Relaxed structures: P4/nmm WO3(001) on Fd-3m Y2Ti2O7(100)

2 cells of WO3(001) on 1 of Y2Ti2O7(100), with [1-10] along [011]; the film is strained by −5.0% and −5.0% in the plane and +4.6% along its normal. The learned potential PET-MAD placed the film on the substrate, for up to three pairs of terminations. DFT then relaxed up to 6 Å on each side of the interface, with the rest of the substrate held and the rest of the film rigid, and the same atoms of each slab alone.

The strained slab of P4/nmm WO3(001) alone (72 O and 24 W atoms), relaxed in r2SCAN+rVV10:
96
Lattice="7.1271 0 0 0 7.1271 0 0 0 38.4" pbc="T T F"
O 1.411 1.658 6.768
O 4.975 5.221 6.768
W 1.411 1.659 8.454
W 4.974 5.223 8.454
O 6.725 1.237 8.841
O 3.223 2.083 8.84
O 5.398 3.411 8.843
O 0.988 3.472 8.84
O 3.162 4.801 8.841
O 6.787 5.646 8.84
O 1.835 6.975 8.843
O 4.551 7.035 8.84
W 4.974 1.659 9.348
W 1.41 5.223 9.348
O 1.415 1.66 10.91
O 4.978 5.223 10.91
O 4.973 1.659 11.067
O 1.409 5.222 11.067
W 1.412 1.658 12.632
W 4.975 5.222 12.632
O 6.759 1.278 13.046
O 1.036 3.441 13.046
O 5.357 3.441 13.044
O 3.196 4.842 13.046
O 1.793 7.005 13.044
O 4.6 7.005 13.046
O 3.194 2.042 13.05
O 6.758 5.605 13.05
W 4.974 1.659 13.475
W 1.411 5.223 13.475
O 1.416 1.658 15.02
O 4.98 5.222 15.02
O 4.977 1.659 15.173
O 1.413 5.223 15.173
W 1.411 1.658 16.719
W 4.974 5.221 16.719
O 6.759 1.278 17.148
O 1.036 3.441 17.148
O 5.357 3.441 17.146
O 3.196 4.842 17.148
O 1.793 7.005 17.146
O 4.6 7.005 17.148
O 3.194 2.042 17.152
O 6.758 5.605 17.152
W 4.974 1.659 17.577
W 1.411 5.223 17.577
O 1.416 1.658 19.122
O 4.98 5.222 19.122
O 4.977 1.659 19.275
O 1.413 5.223 19.275
W 1.411 1.658 20.821
W 4.974 5.221 20.821
O 1.036 3.441 21.25
O 5.357 3.441 21.248
O 1.793 7.005 21.248
O 4.6 7.005 21.25
O 6.759 1.278 21.25
O 3.194 2.042 21.254
O 3.196 4.842 21.25
O 6.758 5.605 21.254
W 4.974 1.659 21.679
W 1.411 5.223 21.679
O 1.416 1.658 23.224
O 4.98 5.222 23.224
O 4.977 1.659 23.377
O 1.413 5.223 23.377
W 1.411 1.658 24.923
W 4.974 5.221 24.923
O 6.759 1.278 25.352
O 3.194 2.042 25.356
O 1.036 3.441 25.352
O 5.357 3.441 25.35
O 3.196 4.842 25.352
O 6.758 5.605 25.356
O 1.793 7.005 25.35
O 4.6 7.005 25.352
W 4.974 1.659 25.781
W 1.411 5.223 25.781
O 1.412 1.661 27.373
O 4.976 5.225 27.373
O 4.977 1.661 27.503
O 1.413 5.224 27.503
W 1.416 1.657 29.088
W 4.98 5.221 29.088
O 6.792 1.258 29.605
O 3.167 2.058 29.605
O 1.018 3.41 29.608
O 5.38 3.469 29.596
O 3.228 4.822 29.605
O 6.731 5.621 29.605
O 1.817 7.032 29.596
O 4.581 6.973 29.608
W 4.98 1.658 29.991
W 1.416 5.221 29.991
O 4.979 1.67 31.676
O 1.416 5.233 31.676

The interface (128 O, 16 Ti, 24 W and 16 Y atoms), relaxed in r2SCAN+rVV10:
184
Lattice="7.1271 0 0 0 7.1271 0 0 0 61.44" pbc="T T F"
O 1.437 1.555 6.805
O 1.432 5.567 6.809
Y 1.88 3.56 7.731
Ti 1.342 7.125 7.72
O 6.942 0.001 8.852
O 2.249 1.294 9.135
O 0.252 3.563 9.06
O 2.248 5.834 9.137
O 3.549 3.562 9.55
Y 0.084 1.777 10.235
Y 0.085 5.354 10.233
Ti 3.37 1.833 10.412
Ti 3.372 5.287 10.409
O 3.602 0 11.184
O 5.123 2.097 11.37
O 5.124 5.031 11.369
O 0.037 -0.001 11.6
O 2.043 2.11 11.605
O 2.044 5.018 11.605
O 0.022 3.562 12.127
Y 5.338 0.001 12.741
Ti 5.426 3.565 12.716
Y 1.76 0 12.849
Ti 1.798 3.564 12.957
O 3.564 3.564 13.621
O 3.564 0 14.075
O 1.461 2.103 14.075
O 5.666 2.103 14.075
O 1.461 5.024 14.075
O 5.666 5.024 14.075
O 0 0 14.528
Ti 0 1.782 15.334
Y 3.564 1.782 15.334
Ti 0 5.345 15.334
Y 3.564 5.345 15.334
O 0 3.564 16.14
O 1.461 1.461 16.594
O 5.666 1.461 16.594
O 3.564 3.564 16.594
O 1.461 5.666 16.594
O 5.666 5.666 16.594
O 3.564 0 17.048
Ti 1.782 0 17.854
Ti 5.345 0 17.854
Y 1.782 3.564 17.854
Y 5.345 3.564 17.854
O 0 0 18.66
O 2.103 1.461 19.114
O 5.024 1.461 19.114
O 0 3.564 19.114
O 2.103 5.666 19.114
O 5.024 5.666 19.114
O 3.564 3.564 19.568
Y 0 1.782 20.374
Ti 3.564 1.782 20.374
Y 0 5.345 20.374
Ti 3.564 5.345 20.374
O 3.564 0 21.18
O 0 0 21.634
O 2.103 2.103 21.634
O 5.024 2.103 21.634
O 2.103 5.024 21.634
O 5.024 5.024 21.634
O 0 3.564 22.088
Ti 5.354 3.563 22.764
Y 5.319 0.009 22.854
Y 1.786 0.022 22.958
Ti 1.846 3.588 22.994
O 3.586 3.566 23.57
O 3.606 0.027 24.098
O 5.607 2.119 24.138
O 5.61 5.04 24.079
O 1.561 2.103 24.342
O 1.554 5.045 24.304
O 0.04 0.013 24.522
Ti 6.957 1.841 25.319
Ti 6.926 5.329 25.281
Y 3.647 1.808 25.482
Y 3.664 5.375 25.472
O 7.117 3.597 26.12
O 5.754 5.8 26.539
O 5.912 1.284 26.648
O 3.84 3.594 26.636
O 3.412 0.03 26.821
Y 5.567 3.686 27.937
Ti 4.896 0.087 28.026
O 4.884 1.639 28.9
O 5.295 5.701 28.979
O 2.975 6.795 29.672
O 7.013 3.307 29.754
W 3.132 6.667 31.349
W 6.846 3.123 31.454
O 3.588 4.853 31.621
O 0.063 1.301 31.668
O 5.009 2.716 31.735
O 4.962 7.106 31.748
O 2.787 1.376 31.835
O 1.358 6.268 31.8
O 6.329 4.903 31.919
O 1.46 3.553 31.951
W 3.27 3.104 32.271
W 6.689 6.685 32.251
O 6.768 3.046 33.826
O 3.223 6.628 33.819
O 3.34 3.152 33.987
O 6.719 6.766 33.966
W 3.225 6.653 35.541
W 6.783 3.086 35.551
O 0.041 1.313 35.956
O 2.848 1.313 35.957
O 5.007 2.713 35.958
O 1.442 3.476 35.962
O 3.604 4.876 35.956
O 6.411 4.876 35.957
O 1.443 6.277 35.958
O 5.005 7.04 35.962
W 3.222 3.094 36.387
W 6.785 6.658 36.387
O 6.791 3.093 37.932
O 3.227 6.657 37.932
O 3.225 3.094 38.085
O 6.788 6.658 38.085
W 6.786 3.093 39.631
W 3.222 6.656 39.631
O 0.041 1.313 40.058
O 2.848 1.313 40.059
O 5.007 2.713 40.06
O 1.442 3.476 40.064
O 3.604 4.876 40.058
O 6.411 4.876 40.059
O 1.443 6.277 40.06
O 5.005 7.04 40.064
W 3.222 3.094 40.489
W 6.785 6.658 40.489
O 6.791 3.093 42.034
O 3.227 6.657 42.034
O 3.225 3.094 42.187
O 6.788 6.658 42.187
W 6.786 3.093 43.733
W 3.222 6.656 43.733
O 0.041 1.313 44.16
O 2.848 1.313 44.161
O 5.007 2.713 44.162
O 1.442 3.476 44.166
O 3.604 4.876 44.16
O 6.411 4.876 44.161
O 1.443 6.277 44.162
O 5.005 7.04 44.166
W 3.222 3.094 44.591
W 6.785 6.658 44.591
O 6.791 3.093 46.136
O 3.227 6.657 46.136
O 3.225 3.094 46.289
O 6.788 6.658 46.289
W 6.786 3.093 47.835
W 3.222 6.656 47.835
O 0.041 1.313 48.262
O 2.848 1.313 48.263
O 5.007 2.713 48.264
O 1.442 3.476 48.268
O 3.604 4.876 48.262
O 6.411 4.876 48.263
O 1.443 6.277 48.264
O 5.005 7.04 48.268
W 3.222 3.094 48.693
W 6.785 6.658 48.693
O 6.787 3.096 50.285
O 3.224 6.66 50.285
O 3.224 3.096 50.414
O 6.788 6.659 50.414
W 6.791 3.092 52
W 3.227 6.656 52
O 0.065 1.34 52.508
O 2.829 1.281 52.52
O 5.04 2.693 52.516
O 1.415 3.492 52.516
O 6.392 4.845 52.52
O 3.628 4.904 52.508
O 1.476 6.256 52.516
O 4.979 7.056 52.516
W 3.228 3.093 52.902
W 6.791 6.656 52.902
O 3.227 3.105 54.587
O 6.79 6.668 54.587
